Relaxed structures from a DFT study of MoSi2 (I4/mmm); C11b structure, under a constant hydrostatic pressure of 8 GPa, in tension along [100]

They can include metastable forms, forms that only their symmetry keeps from distorting, and reference structures, such as a clean host or a free molecule. Many lattices were held, and may come from another functional.

The crystal (MoSi2), relaxed in r2SCAN with its tensile strain held at 1% and its other strains free, under a hydrostatic pressure of 8 GPa:
{"group": "Immm", "cell": {"a": 3.155, "b": 3.195, "c": 7.733}, "sites": [["Mo", "2a", 0, 0, 0], ["Si", "4i", 0, 0, 0.3348]]}

The crystal (MoSi2), relaxed in r2SCAN with its tensile strain held at 2.5% and its other strains free, under a hydrostatic pressure of 8 GPa:
{"group": "Immm", "cell": {"a": 3.142, "b": 3.242, "c": 7.717}, "sites": [["Mo", "2a", 0, 0, 0], ["Si", "4i", 0, 0, 0.335]]}

The crystal (MoSi2), relaxed in r2SCAN with its tensile strain held at 5% and its other strains free, under a hydrostatic pressure of 8 GPa:
{"group": "Immm", "cell": {"a": 3.123, "b": 3.321, "c": 7.693}, "sites": [["Mo", "2a", 0, 0, 0], ["Si", "4i", 0, 0, 0.3352]]}

The crystal (MoSi2), relaxed in r2SCAN with its tensile strain held at 7.5% and its other strains free, under a hydrostatic pressure of 8 GPa:
{"group": "Immm", "cell": {"a": 3.105, "b": 3.4, "c": 7.67}, "sites": [["Mo", "2a", 0, 0, 0], ["Si", "4i", 0, 0, 0.3353]]}

The crystal (MoSi2), relaxed in r2SCAN with its tensile strain held at 10% and its other strains free, under a hydrostatic pressure of 8 GPa:
{"group": "Immm", "cell": {"a": 3.086, "b": 3.479, "c": 7.647}, "sites": [["Mo", "2a", 0, 0, 0], ["Si", "4i", 0, 0, 0.3356]]}

The crystal (MoSi2), relaxed in r2SCAN with its tensile strain held at 12.5% and its other strains free, under a hydrostatic pressure of 8 GPa:
{"group": "Immm", "cell": {"a": 3.067, "b": 3.558, "c": 7.629}, "sites": [["Mo", "2a", 0, 0, 0], ["Si", "4i", 0, 0, 0.3359]]}

The crystal (MoSi2), relaxed in r2SCAN with its tensile strain held at 15% and its other strains free, under a hydrostatic pressure of 8 GPa:
{"group": "Immm", "cell": {"a": 3.044, "b": 3.637, "c": 7.612}, "sites": [["Mo", "2a", 0, 0, 0], ["Si", "4i", 0, 0, 0.3362]]}

The crystal (MoSi2), relaxed in r2SCAN with its tensile strain held at 17.5% and its other strains free, under a hydrostatic pressure of 8 GPa:
{"group": "Immm", "cell": {"a": 2.996, "b": 3.717, "c": 7.595}, "sites": [["Mo", "2a", 0, 0, 0], ["Si", "4i", 0, 0, 0.3372]]}

The crystal (MoSi2), relaxed in r2SCAN with its tensile strain held at 20% and its other strains free, under a hydrostatic pressure of 8 GPa:
{"group": "Immm", "cell": {"a": 2.896, "b": 3.796, "c": 7.609}, "sites": [["Mo", "2a", 0, 0, 0], ["Si", "4i", 0, 0, 0.339]]}

The crystal (MoSi2), relaxed in r2SCAN with its tensile strain held at 15.95% and its other strains free, under a hydrostatic pressure of 8 GPa:
{"group": "Immm", "cell": {"a": 3.034, "b": 3.667, "c": 7.601}, "sites": [["Mo", "2a", 0, 0, 0], ["Si", "4i", 0, 0, 0.3364]]}

The crystal (MoSi2), relaxed in PBEsol with its tensile strain held at 1% and its other strains free, under a hydrostatic pressure of 8 GPa:
{"group": "Immm", "cell": {"a": 3.144, "b": 3.185, "c": 7.736}, "sites": [["Mo", "2a", 0, 0, 0], ["Si", "4i", 0, 0, 0.3347]]}

The crystal (MoSi2), relaxed in PBEsol with its tensile strain held at 2.5% and its other strains free, under a hydrostatic pressure of 8 GPa:
{"group": "Immm", "cell": {"a": 3.131, "b": 3.232, "c": 7.721}, "sites": [["Mo", "2a", 0, 0, 0], ["Si", "4i", 0, 0, 0.3348]]}

The crystal (MoSi2), relaxed in PBEsol with its tensile strain held at 5% and its other strains free, under a hydrostatic pressure of 8 GPa:
{"group": "Immm", "cell": {"a": 3.109, "b": 3.311, "c": 7.699}, "sites": [["Mo", "2a", 0, 0, 0], ["Si", "4i", 0, 0, 0.3349]]}

The crystal (MoSi2), relaxed in PBEsol with its tensile strain held at 7.5% and its other strains free, under a hydrostatic pressure of 8 GPa:
{"group": "Immm", "cell": {"a": 3.089, "b": 3.39, "c": 7.675}, "sites": [["Mo", "2a", 0, 0, 0], ["Si", "4i", 0, 0, 0.335]]}

The crystal (MoSi2), relaxed in PBEsol with its tensile strain held at 10% and its other strains free, under a hydrostatic pressure of 8 GPa:
{"group": "Immm", "cell": {"a": 3.069, "b": 3.469, "c": 7.648}, "sites": [["Mo", "2a", 0, 0, 0], ["Si", "4i", 0, 0, 0.3353]]}

The crystal (MoSi2), relaxed in PBEsol with its tensile strain held at 12.5% and its other strains free, under a hydrostatic pressure of 8 GPa:
{"group": "Immm", "cell": {"a": 3.048, "b": 3.547, "c": 7.628}, "sites": [["Mo", "2a", 0, 0, 0], ["Si", "4i", 0, 0, 0.3356]]}

The crystal (MoSi2), relaxed in PBEsol with its tensile strain held at 17.5% and its other strains free, under a hydrostatic pressure of 8 GPa:
{"group": "Immm", "cell": {"a": 2.956, "b": 3.705, "c": 7.599}, "sites": [["Mo", "2a", 0, 0, 0], ["Si", "4i", 0, 0, 0.3374]]}

The crystal (MoSi2), relaxed in PBEsol with its tensile strain held at 16.25% and its other strains free, under a hydrostatic pressure of 8 GPa:
{"group": "Immm", "cell": {"a": 2.989, "b": 3.666, "c": 7.603}, "sites": [["Mo", "2a", 0, 0, 0], ["Si", "4i", 0, 0, 0.3366]]}

The crystal (MoSi2), relaxed in PBEsol with its tensile strain held at 15% and its other strains free, under a hydrostatic pressure of 8 GPa:
{"group": "Immm", "cell": {"a": 3.017, "b": 3.626, "c": 7.61}, "sites": [["Mo", "2a", 0, 0, 0], ["Si", "4i", 0, 0, 0.3361]]}

The crystal (MoSi2), relaxed in RPBE with its tensile strain held at 1% and its other strains free, under a hydrostatic pressure of 8 GPa:
{"group": "Immm", "cell": {"a": 3.178, "b": 3.219, "c": 7.804}, "sites": [["Mo", "2a", 0, 0, 0], ["Si", "4i", 0, 0, 0.3346]]}

The crystal (MoSi2), relaxed in RPBE with its tensile strain held at 2.5% and its other strains free, under a hydrostatic pressure of 8 GPa:
{"group": "Immm", "cell": {"a": 3.165, "b": 3.267, "c": 7.789}, "sites": [["Mo", "2a", 0, 0, 0], ["Si", "4i", 0, 0, 0.3347]]}

The crystal (MoSi2), relaxed in RPBE with its tensile strain held at 5% and its other strains free, under a hydrostatic pressure of 8 GPa:
{"group": "Immm", "cell": {"a": 3.145, "b": 3.346, "c": 7.763}, "sites": [["Mo", "2a", 0, 0, 0], ["Si", "4i", 0, 0, 0.3349]]}

The crystal (MoSi2), relaxed in RPBE with its tensile strain held at 7.5% and its other strains free, under a hydrostatic pressure of 8 GPa:
{"group": "Immm", "cell": {"a": 3.125, "b": 3.426, "c": 7.744}, "sites": [["Mo", "2a", 0, 0, 0], ["Si", "4i", 0, 0, 0.335]]}

The crystal (MoSi2), relaxed in RPBE with its tensile strain held at 10% and its other strains free, under a hydrostatic pressure of 8 GPa:
{"group": "Immm", "cell": {"a": 3.105, "b": 3.506, "c": 7.721}, "sites": [["Mo", "2a", 0, 0, 0], ["Si", "4i", 0, 0, 0.3353]]}

The crystal (MoSi2), relaxed in RPBE with its tensile strain held at 12.5% and its other strains free, under a hydrostatic pressure of 8 GPa:
{"group": "Immm", "cell": {"a": 3.085, "b": 3.585, "c": 7.701}, "sites": [["Mo", "2a", 0, 0, 0], ["Si", "4i", 0, 0, 0.3356]]}

The crystal (MoSi2), relaxed in RPBE with its tensile strain held at 17.5% and its other strains free, under a hydrostatic pressure of 8 GPa:
{"group": "Immm", "cell": {"a": 2.993, "b": 3.745, "c": 7.67}, "sites": [["Mo", "2a", 0, 0, 0], ["Si", "4i", 0, 0, 0.3375]]}

The crystal (MoSi2), relaxed in RPBE with its tensile strain held at 16.25% and its other strains free, under a hydrostatic pressure of 8 GPa:
{"group": "Immm", "cell": {"a": 3.032, "b": 3.705, "c": 7.671}, "sites": [["Mo", "2a", 0, 0, 0], ["Si", "4i", 0, 0, 0.3367]]}

The crystal (MoSi2), relaxed in RPBE with its tensile strain held at 15% and its other strains free, under a hydrostatic pressure of 8 GPa:
{"group": "Immm", "cell": {"a": 3.058, "b": 3.665, "c": 7.678}, "sites": [["Mo", "2a", 0, 0, 0], ["Si", "4i", 0, 0, 0.3362]]}
